Relaxed structures from a DFT study of the aqueous equilibrium [Sb(OH)4(H2O)2]⁺ ⇌ [Sb(OH)5(H2O)] + H⁺

They can include metastable forms and fragments. Learned potentials proposed many of the starting structures.

A dissolved species (8 H, 6 O and 1 Sb atoms, charge +1, singlet), relaxed in B3LYP-D4 in a continuum of water:
15
pbc="F F F"
Sb -0.526 -0.244 -0.133
O -1.35 -0.131 1.635
O -0.513 -2.209 -0.148
O 0.477 0.095 -1.792
O -0.148 1.922 0.209
O 1.431 -0.38 0.963
O -2.252 0.206 -0.93
H -0.074 2.178 1.148
H 1.938 -1.184 0.739
H -2.174 0.34 -1.89
H 2.031 0.377 0.825
H -0.116 -2.546 -0.971
H 0.639 2.274 -0.248
H 1.395 -0.223 -1.732
H -0.757 -0.475 2.326

A dissolved species (6 H, 5 O and 1 Sb atoms, charge +1, singlet), relaxed in B3LYP-D4 in a continuum of water:
12
pbc="F F F"
Sb -0.154 -0.151 0.396
O -0.725 -0.521 2.223
O 0.503 0.066 -1.724
O 1.774 -0.086 0.611
O -1.102 1.53 0.247
O -0.99 -1.793 -0.181
H -0.524 0.224 2.817
H -0.223 0.182 -2.366
H 2.006 -0.188 1.554
H -0.938 1.98 -0.604
H -0.76 -2.04 -1.096
H 1.133 0.797 -1.877

A dissolved species (8 H, 6 O and 1 Sb atoms, charge +1, singlet), relaxed in B3LYP-D4 in a continuum of water:
15
pbc="F F F"
Sb 0.17 0.427 -0.246
O 0.969 0.482 1.551
O -0.585 -0.386 -1.863
O 1.674 1.207 -1.228
O 1.21 -1.515 -0.232
O -1.48 -0.672 0.792
O -0.913 2.065 -0.177
H 0.659 1.279 2.018
H -1.356 0.13 -2.162
H 2.323 1.595 -0.614
H 1.431 -1.854 0.656
H 0.742 -2.231 -0.7
H -1.227 -1.037 1.661
H -1.853 -1.409 0.272
H -1.764 1.92 0.271

A dissolved species (8 H, 6 O and 1 Sb atoms, charge +1, singlet), relaxed in B3LYP-D4 in a continuum of water:
15
pbc="F F F"
Sb 0.132 0.153 -0.002
O 1.145 -0.768 -1.711
O 0.335 1.878 -0.918
O -0.861 1.106 1.697
O 0.197 -1.623 0.859
O -1.661 -0.025 -0.808
O 1.845 0.6 0.847
H 0.954 -1.719 -1.829
H -0.44 2.064 -1.475
H -2.082 -0.881 -0.611
H -0.347 1.093 2.528
H -1.745 0.745 1.901
H 2.15 -0.129 1.414
H 0.971 -0.332 -2.568
H -0.593 -2.162 0.677

A dissolved species with 12 outer waters (32 H, 18 O and 1 Sb atoms, charge +1, singlet), relaxed in B3LYP-D4 in a continuum of water:
51
pbc="F F F"
Sb 0.232 0.997 -0.678
O 1.313 1.675 0.845
O -0.584 0.089 -2.223
O 0.972 2.337 -1.925
O 1.906 -0.268 -1.065
O -0.298 -0.62 0.605
O -1.399 2.01 -0.21
H 0.745 1.889 1.629
H -1.468 -0.307 -1.988
H 1.582 2.934 -1.461
H 2.456 -0.402 -0.243
H 1.668 -1.205 -1.423
H -0.868 -0.415 1.417
H -0.587 -1.494 0.181
H -2.159 1.415 0.026
O -0.903 -2.87 -0.556
H -0.079 -2.95 -1.099
H -0.925 -3.644 0.027
O 3.882 -3.582 -1.74
H 3.952 -4.361 -1.168
H 4.343 -2.858 -1.247
O 5.117 -1.455 -0.49
H 4.557 -0.989 0.164
H 5.939 -1.66 -0.02
O -0.274 2.273 3.034
H 0.126 2.599 3.854
H -0.859 2.996 2.697
O 3.221 -0.228 1.268
H 2.893 -0.888 1.899
H 2.607 0.543 1.352
O -2.919 -1.095 -1.518
H -3.211 -0.562 -0.747
H -2.434 -1.854 -1.139
O 1.383 -2.599 -1.996
H 2.267 -3.053 -1.968
H 1.183 -2.358 -2.934
O -1.965 3.868 1.625
H -1.678 3.295 0.864
H -1.739 4.777 1.377
O -4.603 2.978 1.435
H -5.036 2.99 2.302
H -3.724 3.4 1.58
O -1.696 0.005 2.705
H -1.21 0.82 2.995
H -1.669 -0.618 3.447
O 0.583 -1.314 -4.247
H 0.129 -0.745 -3.577
H -0.128 -1.678 -4.796
O -3.539 0.546 0.686
H -3.055 0.281 1.498
H -4.046 1.353 0.944

A dissolved species with 12 outer waters (32 H, 18 O and 1 Sb atoms, charge +1, singlet), relaxed in B3LYP-D4 in a continuum of water:
51
pbc="F F F"
Sb -0.363 0.888 -0.517
O 0.623 0.549 1.16
O -1.297 0.874 -2.254
O 1.193 1.583 -1.492
O 0.293 -1.107 -0.947
O -2.098 -0.051 0.35
O -1.04 2.664 0.035
H 0.109 0.75 1.98
H -2.105 0.325 -2.251
H 1.883 2 -0.906
H 0.375 -1.713 -0.144
H -0.227 -1.613 -1.654
H -1.919 -0.662 1.14
H -2.613 -0.583 -0.337
H -1.678 2.611 0.798
O -1.605 -1.615 2.379
H -2.304 -2.243 2.619
H -0.85 -2.148 2.016
O -0.909 0.812 3.414
H -0.519 0.868 4.299
H -1.202 -0.12 3.294
O 1.93 0.372 -3.802
H 1.689 0.793 -2.938
H 2.69 -0.196 -3.604
O -2.597 2.648 2.26
H -3.471 2.244 2.146
H -2.075 1.987 2.774
O -1.04 -2.404 -2.786
H -0.727 -1.969 -3.631
H -0.83 -3.347 -2.865
O -0.079 -1.107 -4.905
H -0.719 -0.481 -5.277
H 0.637 -0.543 -4.511
O 3.047 2.791 0.087
H 3.304 2.034 0.645
H 2.377 3.292 0.613
O 2.829 -2.406 2.377
H 3.076 -1.504 2.053
H 2.739 -2.315 3.338
O 0.955 4.131 1.254
H 0.844 3.975 2.204
H 0.228 3.613 0.826
O -3.214 -1.217 -1.691
H -2.571 -1.829 -2.124
H -4.091 -1.625 -1.744
O 3.258 0.061 1.233
H 3.517 -0.22 0.342
H 2.282 0.231 1.171
O 0.489 -2.745 1.114
H 0.42 -3.675 0.851
H 1.355 -2.659 1.606

A dissolved species with 12 outer waters (32 H, 18 O and 1 Sb atoms, charge +1, singlet), relaxed in B3LYP-D4 in a continuum of water:
51
pbc="F F F"
Sb 0.169 0.515 -0.798
O 1.36 0.933 0.731
O -1.007 -0.324 -2.17
O 1.177 1.577 -2.106
O 1.469 -1.123 -1.077
O -0.88 -0.697 0.597
O -1.107 1.988 -0.376
H 0.909 1.516 1.379
H -1.242 0.331 -2.89
H 2.156 1.451 -1.993
H 1.901 -1.557 -0.238
H 1.1 -1.838 -1.684
H -0.369 -1.175 1.353
H -1.653 -1.222 0.251
H -2.045 1.651 -0.323
O -1.381 3.679 -2.525
H -1.266 3.145 -1.701
H -2.195 4.186 -2.387
O -3.68 1.126 -0.255
H -3.627 0.153 -0.372
H -4.049 1.253 0.632
O -0.684 -3.88 3.783
H -0.329 -4.709 3.426
H -1.644 -3.952 3.657
O 3.899 1.286 -1.819
H 4.046 0.926 -0.913
H 4.236 0.602 -2.417
O 3.957 0.324 0.798
H 3.021 0.647 0.866
H 4.462 0.824 1.456
O 0.161 0.517 4.089
H -0.059 1.242 3.463
H 0.984 0.799 4.517
O 2.597 -2.116 0.971
H 1.9 -1.991 1.661
H 3.246 -1.395 1.118
O -1.641 1.446 -4.088
H -1.612 2.308 -3.6
H -2.562 1.347 -4.373
O -2.976 -1.534 -0.782
H -2.401 -1.238 -1.528
H -3.325 -2.407 -1.015
O 0.242 -2.665 -2.81
H -0.41 -1.927 -2.772
H -0.218 -3.434 -2.438
O -0.418 2.543 2.242
H -0.169 3.467 2.394
H -0.816 2.511 1.34
O 0.408 -1.699 2.548
H 0.366 -0.934 3.181
H -0.003 -2.477 3.002
